Relaxed structures from a DFT study of the reaction SiHCl3(g) → SiHCl2* + Cl* (dissociative adsorption; the two halves go to the two atoms of one dimer) at whichever two nearby dimer atoms give the lowest path (bare Ge and bare Ge) on clean Si(001)-2×1, with its top three layers of Ge

They can include metastable forms and reference structures, such as a clean host or a free molecule. Learned potentials proposed many of the starting structures, and made any amorphous part.

A slab (Cl3Ge48H33Si65), relaxed in r2SCAN+rVV10 with the first 64 atoms held:
149
Lattice="15.3748 0 0 0 15.3748 0 0 0 27.5" pbc="T T F"
H 1.922 0.789 6
H 5.766 0.789 6
H 9.609 0.789 6
H 13.453 0.789 6
H 1.922 3.055 6
H 5.766 3.055 6
H 9.609 3.055 6
H 13.453 3.055 6
H 1.922 4.633 6
H 5.766 4.633 6
H 9.609 4.633 6
H 13.453 4.633 6
H 1.922 6.899 6
H 5.766 6.899 6
H 9.609 6.899 6
H 13.453 6.899 6
H 1.922 8.476 6
H 5.766 8.476 6
H 9.609 8.476 6
H 13.453 8.476 6
H 1.922 10.742 6
H 5.766 10.742 6
H 9.609 10.742 6
H 13.453 10.742 6
H 1.922 12.32 6
H 5.766 12.32 6
H 9.609 12.32 6
H 13.453 12.32 6
H 1.922 14.586 6
H 5.766 14.586 6
H 9.609 14.586 6
H 13.453 14.586 6
Si 1.922 1.922 6.968
Si 5.766 1.922 6.968
Si 9.609 1.922 6.968
Si 13.453 1.922 6.968
Si 1.922 5.766 6.968
Si 5.766 5.766 6.968
Si 9.609 5.766 6.968
Si 13.453 5.766 6.968
Si 1.922 9.609 6.968
Si 5.766 9.609 6.968
Si 9.609 9.609 6.968
Si 13.453 9.609 6.968
Si 1.922 13.453 6.968
Si 5.766 13.453 6.968
Si 9.609 13.453 6.968
Si 13.453 13.453 6.968
Si 0 1.922 8.327
Si 3.844 1.922 8.327
Si 7.687 1.922 8.327
Si 11.531 1.922 8.327
Si 0 5.766 8.327
Si 3.844 5.766 8.327
Si 7.687 5.766 8.327
Si 11.531 5.766 8.327
Si 0 9.609 8.327
Si 3.844 9.609 8.327
Si 7.687 9.609 8.327
Si 11.531 9.609 8.327
Si 0 13.453 8.327
Si 3.844 13.453 8.327
Si 7.687 13.453 8.327
Si 11.531 13.453 8.327
Si 3.861 0 9.68
Si 7.648 0 9.69
Si 11.551 0.002 9.678
Si 15.333 0 9.691
Si 3.884 3.843 9.69
Si 7.67 3.844 9.68
Si 11.573 3.843 9.689
Si 15.357 3.844 9.681
Si 3.86 7.687 9.681
Si 7.647 7.688 9.691
Si 11.547 7.688 9.682
Si 15.332 7.688 9.691
Si 3.885 11.53 9.69
Si 7.671 11.531 9.68
Si 11.573 11.53 9.689
Si 15.357 11.532 9.681
Si 1.913 0 10.965
Si 9.606 0.003 10.962
Si 1.931 3.847 10.965
Si 9.619 3.843 10.963
Si 1.912 7.687 10.966
Si 9.6 7.693 10.97
Si 1.93 11.532 10.966
Si 9.62 11.532 10.963
Si 5.744 -0.001 11.108
Si 13.43 -0.001 11.11
Si 5.787 3.842 11.108
Si 13.475 3.842 11.11
Si 5.743 7.686 11.109
Si 13.429 7.688 11.111
Si 5.787 11.529 11.108
Si 13.474 11.531 11.11
Ge 1.921 1.924 12.336
Ge 9.609 1.923 12.338
Ge 1.923 5.767 12.342
Ge 9.614 5.765 12.335
Ge 1.918 9.61 12.338
Ge 9.602 9.615 12.346
Ge 1.922 13.454 12.341
Ge 9.613 13.458 12.328
Ge 5.765 1.92 12.546
Ge 13.451 1.921 12.548
Ge 5.763 5.763 12.544
Ge 13.453 5.764 12.546
Ge 5.764 9.607 12.548
Ge 13.445 9.61 12.549
Ge 5.767 13.451 12.542
Ge 13.447 13.451 12.548
Ge 7.751 5.889 13.942
Ge 3.778 9.743 13.949
Ge 7.763 13.584 13.926
Ge 0.062 1.781 13.952
Ge 7.747 1.773 13.954
Ge 3.781 2.06 13.951
Ge 11.467 2.057 13.955
Ge 3.785 5.628 13.958
Ge 11.471 5.625 13.952
Ge 0.06 5.899 13.954
Ge 0.056 9.464 13.952
Ge 7.746 9.463 13.956
Ge 11.463 9.757 13.96
Ge 3.788 13.317 13.953
Ge 11.464 13.307 13.955
Ge 0.058 13.59 13.952
Ge 2.862 -0.001 14.776
Ge 0.985 3.84 14.775
Ge 8.672 3.833 14.775
Ge 2.857 7.685 14.778
Ge 10.551 7.687 14.769
Ge 0.974 11.527 14.772
Ge 8.649 11.527 14.811
Ge 10.542 15.37 14.773
Ge 3.345 3.841 15.643
Ge 11.031 3.842 15.644
Ge 0.496 7.683 15.643
Ge 8.193 7.668 15.628
Ge 3.334 11.531 15.629
Ge 0.502 15.372 15.642
Ge 8.181 15.355 15.632
Ge 11.03 11.533 15.664
H 5.77 9.469 16.946
Cl 6.957 12.062 17.37
Si 6.203 10.29 18.084
Cl 7.668 9.352 19.122
Cl 4.649 10.687 19.319

A slab (Cl3Ge48H33Si65), relaxed in r2SCAN+rVV10 with the first 64 atoms held:
149
Lattice="15.3748 0 0 0 15.3748 0 0 0 27.5" pbc="T T F"
H 1.922 0.789 6
H 5.766 0.789 6
H 9.609 0.789 6
H 13.453 0.789 6
H 1.922 3.055 6
H 5.766 3.055 6
H 9.609 3.055 6
H 13.453 3.055 6
H 1.922 4.633 6
H 5.766 4.633 6
H 9.609 4.633 6
H 13.453 4.633 6
H 1.922 6.899 6
H 5.766 6.899 6
H 9.609 6.899 6
H 13.453 6.899 6
H 1.922 8.476 6
H 5.766 8.476 6
H 9.609 8.476 6
H 13.453 8.476 6
H 1.922 10.742 6
H 5.766 10.742 6
H 9.609 10.742 6
H 13.453 10.742 6
H 1.922 12.32 6
H 5.766 12.32 6
H 9.609 12.32 6
H 13.453 12.32 6
H 1.922 14.586 6
H 5.766 14.586 6
H 9.609 14.586 6
H 13.453 14.586 6
Si 1.922 1.922 6.968
Si 5.766 1.922 6.968
Si 9.609 1.922 6.968
Si 13.453 1.922 6.968
Si 1.922 5.766 6.968
Si 5.766 5.766 6.968
Si 9.609 5.766 6.968
Si 13.453 5.766 6.968
Si 1.922 9.609 6.968
Si 5.766 9.609 6.968
Si 9.609 9.609 6.968
Si 13.453 9.609 6.968
Si 1.922 13.453 6.968
Si 5.766 13.453 6.968
Si 9.609 13.453 6.968
Si 13.453 13.453 6.968
Si 0 1.922 8.327
Si 3.844 1.922 8.327
Si 7.687 1.922 8.327
Si 11.531 1.922 8.327
Si 0 5.766 8.327
Si 3.844 5.766 8.327
Si 7.687 5.766 8.327
Si 11.531 5.766 8.327
Si 0 9.609 8.327
Si 3.844 9.609 8.327
Si 7.687 9.609 8.327
Si 11.531 9.609 8.327
Si 0 13.453 8.327
Si 3.844 13.453 8.327
Si 7.687 13.453 8.327
Si 11.531 13.453 8.327
Si 3.859 0 9.682
Si 7.646 0 9.69
Si 11.549 0 9.681
Si 15.334 0 9.691
Si 3.884 3.843 9.691
Si 7.671 3.844 9.681
Si 11.574 3.843 9.69
Si 15.358 3.842 9.679
Si 3.86 7.688 9.68
Si 7.646 7.687 9.69
Si 11.548 7.687 9.681
Si 15.333 7.687 9.688
Si 3.884 11.531 9.69
Si 7.671 11.531 9.68
Si 11.573 11.531 9.691
Si 15.355 11.533 9.678
Si 1.912 0.002 10.97
Si 9.601 0 10.965
Si 1.929 3.844 10.964
Si 9.62 3.844 10.966
Si 1.911 7.688 10.963
Si 9.6 7.687 10.966
Si 1.926 11.534 10.961
Si 9.619 11.532 10.966
Si 5.743 0.002 11.109
Si 13.432 -0.001 11.111
Si 5.789 3.844 11.109
Si 13.477 3.842 11.108
Si 5.743 7.687 11.107
Si 13.431 7.687 11.108
Si 5.789 11.531 11.108
Si 13.476 11.53 11.109
Ge 1.924 1.925 12.344
Ge 9.61 1.921 12.338
Ge 1.93 5.764 12.332
Ge 9.611 5.765 12.342
Ge 1.924 9.615 12.33
Ge 9.608 9.61 12.34
Ge 1.926 13.452 12.34
Ge 9.611 13.453 12.34
Ge 5.765 1.923 12.548
Ge 13.456 1.921 12.548
Ge 5.767 5.766 12.544
Ge 13.459 5.764 12.542
Ge 5.767 9.609 12.544
Ge 13.459 9.608 12.546
Ge 5.769 13.454 12.543
Ge 13.456 13.451 12.546
Ge 3.777 5.625 13.938
Ge 0.069 5.896 13.943
Ge 3.773 9.753 13.93
Ge 11.473 9.751 13.949
Ge 0.061 1.777 13.959
Ge 7.749 1.78 13.952
Ge 3.786 2.069 13.96
Ge 11.472 2.061 13.951
Ge 11.478 5.624 13.952
Ge 7.747 5.903 13.955
Ge 0.068 9.456 13.95
Ge 7.746 9.467 13.956
Ge 3.789 13.32 13.953
Ge 11.473 13.315 13.953
Ge 0.065 13.58 13.954
Ge 7.749 13.592 13.952
Ge 2.865 0.005 14.777
Ge 10.551 0.001 14.774
Ge 0.988 3.838 14.778
Ge 8.669 3.841 14.774
Ge 2.895 7.689 14.813
Ge 10.559 7.687 14.77
Ge 0.987 11.519 14.774
Ge 8.665 11.529 14.776
Ge 8.192 -0.001 15.641
Ge 11.029 3.843 15.64
Ge 3.348 3.859 15.645
Ge 0.497 7.671 15.639
Ge 8.2 7.685 15.641
Ge 3.354 11.527 15.63
Ge 11.027 11.531 15.639
Ge 0.505 15.365 15.641
Cl 4.413 7.75 17.299
H 2.123 9.434 17.792
Si 3.016 8.574 18.573
Cl 1.985 7.069 19.446
Cl 4.008 9.654 19.966

A slab (Cl3Ge48H33Si65), relaxed in r2SCAN+rVV10 with the first 64 atoms held:
149
Lattice="15.3748 0 0 0 15.3748 0 0 0 27.5" pbc="T T F"
H 1.922 0.789 6
H 5.766 0.789 6
H 9.609 0.789 6
H 13.453 0.789 6
H 1.922 3.055 6
H 5.766 3.055 6
H 9.609 3.055 6
H 13.453 3.055 6
H 1.922 4.633 6
H 5.766 4.633 6
H 9.609 4.633 6
H 13.453 4.633 6
H 1.922 6.899 6
H 5.766 6.899 6
H 9.609 6.899 6
H 13.453 6.899 6
H 1.922 8.476 6
H 5.766 8.476 6
H 9.609 8.476 6
H 13.453 8.476 6
H 1.922 10.742 6
H 5.766 10.742 6
H 9.609 10.742 6
H 13.453 10.742 6
H 1.922 12.32 6
H 5.766 12.32 6
H 9.609 12.32 6
H 13.453 12.32 6
H 1.922 14.586 6
H 5.766 14.586 6
H 9.609 14.586 6
H 13.453 14.586 6
Si 1.922 1.922 6.968
Si 5.766 1.922 6.968
Si 9.609 1.922 6.968
Si 13.453 1.922 6.968
Si 1.922 5.766 6.968
Si 5.766 5.766 6.968
Si 9.609 5.766 6.968
Si 13.453 5.766 6.968
Si 1.922 9.609 6.968
Si 5.766 9.609 6.968
Si 9.609 9.609 6.968
Si 13.453 9.609 6.968
Si 1.922 13.453 6.968
Si 5.766 13.453 6.968
Si 9.609 13.453 6.968
Si 13.453 13.453 6.968
Si 0 1.922 8.327
Si 3.844 1.922 8.327
Si 7.687 1.922 8.327
Si 11.531 1.922 8.327
Si 0 5.766 8.327
Si 3.844 5.766 8.327
Si 7.687 5.766 8.327
Si 11.531 5.766 8.327
Si 0 9.609 8.327
Si 3.844 9.609 8.327
Si 7.687 9.609 8.327
Si 11.531 9.609 8.327
Si 0 13.453 8.327
Si 3.844 13.453 8.327
Si 7.687 13.453 8.327
Si 11.531 13.453 8.327
Si 3.86 0 9.68
Si 7.646 0.001 9.69
Si 11.548 0 9.681
Si 15.332 0.001 9.69
Si 3.884 3.843 9.69
Si 7.671 3.844 9.68
Si 11.573 3.844 9.691
Si 15.356 3.842 9.678
Si 3.859 7.687 9.68
Si 7.646 7.688 9.69
Si 11.548 7.687 9.681
Si 15.332 7.688 9.689
Si 3.885 11.53 9.691
Si 7.672 11.531 9.68
Si 11.576 11.531 9.69
Si 15.36 11.531 9.681
Si 1.911 -0.001 10.964
Si 9.599 0.001 10.965
Si 1.927 3.839 10.962
Si 9.619 3.845 10.965
Si 1.911 7.687 10.963
Si 9.599 7.687 10.966
Si 1.931 11.526 10.969
Si 9.621 11.532 10.964
Si 5.743 0.002 11.108
Si 13.43 0.001 11.109
Si 5.789 3.844 11.107
Si 13.477 3.844 11.109
Si 5.743 7.689 11.107
Si 13.431 7.687 11.109
Si 5.789 11.532 11.108
Si 13.479 11.53 11.11
Ge 1.923 1.92 12.341
Ge 9.61 1.923 12.339
Ge 1.917 5.76 12.328
Ge 9.608 5.765 12.341
Ge 1.929 9.604 12.344
Ge 9.616 9.61 12.339
Ge 1.919 13.452 12.337
Ge 9.611 13.454 12.339
Ge 5.765 1.923 12.546
Ge 13.455 1.923 12.548
Ge 5.764 5.767 12.541
Ge 13.458 5.766 12.546
Ge 5.767 9.61 12.545
Ge 13.463 9.608 12.548
Ge 5.767 13.455 12.543
Ge 13.455 13.454 12.544
Ge 3.769 5.632 13.923
Ge 7.75 9.468 13.948
Ge 3.783 13.328 13.945
Ge 0.063 1.783 13.956
Ge 7.748 1.78 13.952
Ge 3.786 2.073 13.955
Ge 11.472 2.066 13.953
Ge 11.474 5.627 13.95
Ge 0.066 5.911 13.953
Ge 7.742 5.899 13.952
Ge 0.069 9.458 13.96
Ge 3.786 9.758 13.952
Ge 11.479 9.755 13.952
Ge 11.473 13.319 13.952
Ge 0.06 13.593 13.954
Ge 7.748 13.589 13.952
Ge 2.864 0.012 14.776
Ge 10.551 0.005 14.774
Ge 0.984 3.847 14.772
Ge 8.666 3.841 14.776
Ge 2.892 7.693 14.811
Ge 10.562 7.691 14.77
Ge 0.977 11.529 14.769
Ge 8.67 11.528 14.773
Ge 0.504 0 15.644
Ge 11.029 3.848 15.643
Ge 3.346 3.865 15.632
Ge 8.203 7.683 15.627
Ge 3.335 11.547 15.628
Ge 11.03 11.535 15.64
Ge 8.191 15.372 15.64
Ge 0.51 7.682 15.66
H 5.845 9.778 16.999
Cl 4.558 7.221 17.343
Si 5.369 8.947 18.11
Cl 3.931 9.909 19.162
Cl 6.894 8.452 19.345

A slab (Cl3Ge48H33Si65), relaxed in r2SCAN+rVV10 with the first 64 atoms held:
149
Lattice="15.3748 0 0 0 15.3748 0 0 0 27.5" pbc="T T F"
H 1.922 0.789 6
H 5.766 0.789 6
H 9.609 0.789 6
H 13.453 0.789 6
H 1.922 3.055 6
H 5.766 3.055 6
H 9.609 3.055 6
H 13.453 3.055 6
H 1.922 4.633 6
H 5.766 4.633 6
H 9.609 4.633 6
H 13.453 4.633 6
H 1.922 6.899 6
H 5.766 6.899 6
H 9.609 6.899 6
H 13.453 6.899 6
H 1.922 8.476 6
H 5.766 8.476 6
H 9.609 8.476 6
H 13.453 8.476 6
H 1.922 10.742 6
H 5.766 10.742 6
H 9.609 10.742 6
H 13.453 10.742 6
H 1.922 12.32 6
H 5.766 12.32 6
H 9.609 12.32 6
H 13.453 12.32 6
H 1.922 14.586 6
H 5.766 14.586 6
H 9.609 14.586 6
H 13.453 14.586 6
Si 1.922 1.922 6.968
Si 5.766 1.922 6.968
Si 9.609 1.922 6.968
Si 13.453 1.922 6.968
Si 1.922 5.766 6.968
Si 5.766 5.766 6.968
Si 9.609 5.766 6.968
Si 13.453 5.766 6.968
Si 1.922 9.609 6.968
Si 5.766 9.609 6.968
Si 9.609 9.609 6.968
Si 13.453 9.609 6.968
Si 1.922 13.453 6.968
Si 5.766 13.453 6.968
Si 9.609 13.453 6.968
Si 13.453 13.453 6.968
Si 0 1.922 8.327
Si 3.844 1.922 8.327
Si 7.687 1.922 8.327
Si 11.531 1.922 8.327
Si 0 5.766 8.327
Si 3.844 5.766 8.327
Si 7.687 5.766 8.327
Si 11.531 5.766 8.327
Si 0 9.609 8.327
Si 3.844 9.609 8.327
Si 7.687 9.609 8.327
Si 11.531 9.609 8.327
Si 0 13.453 8.327
Si 3.844 13.453 8.327
Si 7.687 13.453 8.327
Si 11.531 13.453 8.327
Si 3.865 -0.002 9.689
Si 7.654 0 9.699
Si 11.545 0.002 9.684
Si 15.331 0 9.698
Si 3.88 3.841 9.69
Si 7.671 3.843 9.678
Si 11.573 3.841 9.69
Si 15.35 3.847 9.686
Si 3.86 7.688 9.68
Si 7.646 7.689 9.672
Si 11.563 7.687 9.672
Si 15.343 7.688 9.686
Si 3.883 11.531 9.694
Si 7.669 11.531 9.679
Si 11.569 11.53 9.691
Si 15.355 11.53 9.684
Si 9.604 7.707 10.919
Si 1.925 3.846 10.967
Si 9.619 3.853 10.961
Si 1.916 7.688 10.97
Si 1.927 11.534 10.968
Si 9.615 11.526 10.962
Si 1.914 15.371 10.972
Si 9.608 15.37 10.985
Si 5.788 3.834 11.103
Si 13.465 3.86 11.123
Si 5.752 7.693 11.096
Si 13.448 7.69 11.104
Si 5.789 11.532 11.113
Si 13.468 11.52 11.114
Si 5.753 15.365 11.125
Si 13.421 15.373 11.121
Ge 1.918 1.923 12.338
Ge 9.602 1.936 12.348
Ge 1.929 5.764 12.343
Ge 9.655 5.795 12.279
Ge 1.924 9.614 12.339
Ge 9.626 9.596 12.306
Ge 9.578 13.441 12.344
Ge 1.919 13.451 12.352
Ge 5.748 5.767 12.524
Ge 5.762 1.92 12.562
Ge 13.45 1.931 12.564
Ge 13.444 5.786 12.582
Ge 5.765 9.602 12.551
Ge 13.439 9.599 12.577
Ge 5.774 13.443 12.579
Ge 13.439 13.441 12.562
Ge 7.789 5.828 13.83
Ge 11.415 5.931 13.924
Ge 11.414 9.537 13.92
Ge 7.8 9.587 13.877
Ge 3.78 9.751 13.944
Ge 11.438 13.206 13.937
Ge 0.065 1.788 13.962
Ge 7.751 1.766 13.977
Ge 3.773 2.057 13.96
Ge 11.455 2.111 13.96
Ge 3.785 5.623 13.951
Ge 0.072 5.918 13.967
Ge 0.067 9.463 13.96
Ge 3.783 13.297 13.973
Ge 7.779 13.503 13.973
Ge 0.053 13.582 13.963
Ge 8.721 3.836 14.844
Ge 0.995 3.851 14.783
Ge 2.893 7.687 14.798
Ge 0.992 11.524 14.785
Ge 10.465 15.346 14.791
Ge 2.856 15.364 14.782
Ge 8.545 11.507 15.207
Ge 8.516 7.685 15.251
Ge 0.496 15.372 15.649
Ge 3.358 3.847 15.653
Ge 11.058 3.976 15.679
Ge 0.52 7.691 15.67
Ge 11.015 7.712 15.735
Ge 11.025 11.414 15.728
Ge 3.355 11.51 15.665
Ge 8.15 15.331 15.676
Cl 5.238 7.907 17.069
Cl 7.4 11.336 17.092
Si 7.229 7.343 17.218
Cl 7.251 5.296 17.596
H 7.724 7.983 18.453

A slab (Cl3Ge48H33Si65), relaxed in r2SCAN+rVV10 with the first 64 atoms held:
149
Lattice="15.3748 0 0 0 15.3748 0 0 0 27.5" pbc="T T F"
H 1.922 0.789 6
H 5.766 0.789 6
H 9.609 0.789 6
H 13.453 0.789 6
H 1.922 3.055 6
H 5.766 3.055 6
H 9.609 3.055 6
H 13.453 3.055 6
H 1.922 4.633 6
H 5.766 4.633 6
H 9.609 4.633 6
H 13.453 4.633 6
H 1.922 6.899 6
H 5.766 6.899 6
H 9.609 6.899 6
H 13.453 6.899 6
H 1.922 8.476 6
H 5.766 8.476 6
H 9.609 8.476 6
H 13.453 8.476 6
H 1.922 10.742 6
H 5.766 10.742 6
H 9.609 10.742 6
H 13.453 10.742 6
H 1.922 12.32 6
H 5.766 12.32 6
H 9.609 12.32 6
H 13.453 12.32 6
H 1.922 14.586 6
H 5.766 14.586 6
H 9.609 14.586 6
H 13.453 14.586 6
Si 1.922 1.922 6.968
Si 5.766 1.922 6.968
Si 9.609 1.922 6.968
Si 13.453 1.922 6.968
Si 1.922 5.766 6.968
Si 5.766 5.766 6.968
Si 9.609 5.766 6.968
Si 13.453 5.766 6.968
Si 1.922 9.609 6.968
Si 5.766 9.609 6.968
Si 9.609 9.609 6.968
Si 13.453 9.609 6.968
Si 1.922 13.453 6.968
Si 5.766 13.453 6.968
Si 9.609 13.453 6.968
Si 13.453 13.453 6.968
Si 0 1.922 8.327
Si 3.844 1.922 8.327
Si 7.687 1.922 8.327
Si 11.531 1.922 8.327
Si 0 5.766 8.327
Si 3.844 5.766 8.327
Si 7.687 5.766 8.327
Si 11.531 5.766 8.327
Si 0 9.609 8.327
Si 3.844 9.609 8.327
Si 7.687 9.609 8.327
Si 11.531 9.609 8.327
Si 0 13.453 8.327
Si 3.844 13.453 8.327
Si 7.687 13.453 8.327
Si 11.531 13.453 8.327
Si 3.861 0 9.685
Si 7.648 0.001 9.696
Si 11.542 0.002 9.688
Si 15.332 0 9.692
Si 3.879 3.84 9.687
Si 7.671 3.841 9.676
Si 11.576 3.84 9.687
Si 15.358 3.843 9.679
Si 3.858 7.688 9.68
Si 7.658 7.688 9.688
Si 11.558 7.69 9.679
Si 15.333 7.687 9.692
Si 3.878 11.532 9.688
Si 7.669 11.533 9.677
Si 11.571 11.531 9.691
Si 15.355 11.532 9.679
Si 1.911 0 10.968
Si 9.595 0.009 10.986
Si 1.929 3.844 10.967
Si 9.619 3.842 10.955
Si 1.913 7.686 10.968
Si 9.613 7.693 10.962
Si 1.925 11.532 10.965
Si 9.613 11.529 10.963
Si 5.746 0 11.116
Si 13.429 0.001 11.113
Si 5.783 3.83 11.096
Si 13.479 3.844 11.109
Si 5.751 7.686 11.095
Si 13.434 7.688 11.119
Si 5.783 11.538 11.099
Si 13.476 11.528 11.111
Ge 1.919 1.923 12.341
Ge 1.93 5.764 12.343
Ge 9.672 5.761 12.306
Ge 1.918 9.611 12.337
Ge 9.644 9.614 12.333
Ge 9.613 13.447 12.345
Ge 1.921 13.452 12.341
Ge 9.601 1.941 12.361
Ge 5.739 5.757 12.513
Ge 5.736 9.61 12.524
Ge 13.455 13.451 12.547
Ge 5.765 1.923 12.557
Ge 13.451 1.924 12.55
Ge 13.46 5.759 12.552
Ge 13.452 9.614 12.558
Ge 5.762 13.448 12.551
Ge 7.769 5.769 13.827
Ge 11.467 5.612 13.94
Ge 7.739 9.599 13.893
Ge 3.772 9.748 13.946
Ge 11.456 9.751 13.947
Ge 0.06 1.783 13.958
Ge 7.739 1.783 13.984
Ge 3.779 2.064 13.957
Ge 11.472 2.075 13.965
Ge 3.788 5.623 13.956
Ge 0.069 5.905 13.959
Ge 0.063 9.46 13.961
Ge 3.78 13.311 13.958
Ge 11.475 13.315 13.962
Ge 0.061 13.586 13.957
Ge 7.748 13.592 13.956
Ge 2.859 0 14.777
Ge 10.552 0.006 14.772
Ge 0.989 3.843 14.781
Ge 2.877 7.684 14.786
Ge 0.985 11.524 14.778
Ge 8.726 11.579 14.825
Ge 8.708 3.81 14.851
Ge 10.912 7.676 15.077
Ge 8.424 7.665 15.165
Ge 3.349 11.523 15.646
Ge 0.501 15.372 15.644
Ge 8.195 15.364 15.643
Ge 3.354 3.846 15.652
Ge 11.089 3.86 15.678
Ge 0.508 7.682 15.663
Ge 11.089 11.523 15.666
Cl 11.609 7.67 17.161
Cl 5.42 7.919 17.185
Si 7.41 7.361 17.276
Cl 7.494 5.352 17.737
H 7.989 8.087 18.423

A slab (Cl3Ge48H33Si65), relaxed in r2SCAN+rVV10 with the first 64 atoms held:
149
Lattice="15.3748 0 0 0 15.3748 0 0 0 27.5" pbc="T T F"
H 1.922 0.789 6
H 5.766 0.789 6
H 9.609 0.789 6
H 13.453 0.789 6
H 1.922 3.055 6
H 5.766 3.055 6
H 9.609 3.055 6
H 13.453 3.055 6
H 1.922 4.633 6
H 5.766 4.633 6
H 9.609 4.633 6
H 13.453 4.633 6
H 1.922 6.899 6
H 5.766 6.899 6
H 9.609 6.899 6
H 13.453 6.899 6
H 1.922 8.476 6
H 5.766 8.476 6
H 9.609 8.476 6
H 13.453 8.476 6
H 1.922 10.742 6
H 5.766 10.742 6
H 9.609 10.742 6
H 13.453 10.742 6
H 1.922 12.32 6
H 5.766 12.32 6
H 9.609 12.32 6
H 13.453 12.32 6
H 1.922 14.586 6
H 5.766 14.586 6
H 9.609 14.586 6
H 13.453 14.586 6
Si 1.922 1.922 6.968
Si 5.766 1.922 6.968
Si 9.609 1.922 6.968
Si 13.453 1.922 6.968
Si 1.922 5.766 6.968
Si 5.766 5.766 6.968
Si 9.609 5.766 6.968
Si 13.453 5.766 6.968
Si 1.922 9.609 6.968
Si 5.766 9.609 6.968
Si 9.609 9.609 6.968
Si 13.453 9.609 6.968
Si 1.922 13.453 6.968
Si 5.766 13.453 6.968
Si 9.609 13.453 6.968
Si 13.453 13.453 6.968
Si 0 1.922 8.327
Si 3.844 1.922 8.327
Si 7.687 1.922 8.327
Si 11.531 1.922 8.327
Si 0 5.766 8.327
Si 3.844 5.766 8.327
Si 7.687 5.766 8.327
Si 11.531 5.766 8.327
Si 0 9.609 8.327
Si 3.844 9.609 8.327
Si 7.687 9.609 8.327
Si 11.531 9.609 8.327
Si 0 13.453 8.327
Si 3.844 13.453 8.327
Si 7.687 13.453 8.327
Si 11.531 13.453 8.327
Si 3.862 0 9.684
Si 7.649 0 9.695
Si 11.543 0 9.687
Si 15.332 0 9.692
Si 3.878 3.842 9.687
Si 7.669 3.842 9.677
Si 11.573 3.841 9.689
Si 15.356 3.843 9.68
Si 3.857 7.687 9.681
Si 7.657 7.687 9.688
Si 11.555 7.687 9.68
Si 15.333 7.687 9.694
Si 3.878 11.533 9.687
Si 7.669 11.533 9.677
Si 11.574 11.533 9.688
Si 15.356 11.532 9.68
Si 1.912 0 10.966
Si 9.597 0 10.984
Si 1.928 3.846 10.967
Si 9.615 3.842 10.958
Si 1.912 7.687 10.971
Si 9.61 7.687 10.965
Si 1.928 11.531 10.967
Si 9.616 11.534 10.957
Si 5.747 0 11.116
Si 13.429 0 11.113
Si 5.782 3.833 11.097
Si 13.476 3.844 11.11
Si 5.75 7.687 11.096
Si 13.433 7.687 11.119
Si 5.782 11.541 11.097
Si 13.476 11.53 11.11
Ge 1.92 1.923 12.338
Ge 1.921 5.765 12.347
Ge 9.654 5.757 12.32
Ge 1.923 9.611 12.344
Ge 9.656 9.619 12.318
Ge 1.92 13.453 12.341
Ge 9.609 1.933 12.351
Ge 9.608 13.443 12.353
Ge 13.451 1.923 12.549
Ge 5.738 5.759 12.52
Ge 5.738 9.615 12.52
Ge 13.451 13.451 12.549
Ge 5.766 1.924 12.554
Ge 13.45 5.758 12.554
Ge 13.45 9.616 12.555
Ge 5.766 13.449 12.554
Ge 11.456 5.62 13.944
Ge 7.751 5.772 13.865
Ge 7.754 9.602 13.861
Ge 11.456 9.756 13.944
Ge 0.061 1.784 13.954
Ge 7.747 1.782 13.97
Ge 3.78 2.063 13.954
Ge 11.472 2.067 13.965
Ge 3.783 5.627 13.962
Ge 0.058 5.905 13.961
Ge 0.06 9.466 13.959
Ge 3.782 9.748 13.96
Ge 3.781 13.313 13.956
Ge 11.473 13.308 13.966
Ge 0.06 13.587 13.956
Ge 7.747 13.59 13.971
Ge 2.86 0 14.775
Ge 10.55 0 14.775
Ge 0.984 3.844 14.78
Ge 8.721 3.801 14.835
Ge 2.861 7.687 14.782
Ge 0.983 11.526 14.78
Ge 8.724 11.571 14.836
Ge 10.913 7.688 15.082
Ge 8.425 7.688 15.167
Ge 0.501 -0.001 15.644
Ge 8.192 -0.001 15.647
Ge 3.348 3.841 15.652
Ge 11.089 3.857 15.674
Ge 0.5 7.687 15.656
Ge 3.347 11.533 15.651
Ge 11.092 11.516 15.675
H 5.829 7.712 17.067
Cl 11.647 7.689 17.146
Si 7.302 7.71 17.232
Cl 7.791 6.04 18.317
Cl 7.798 9.411 18.267
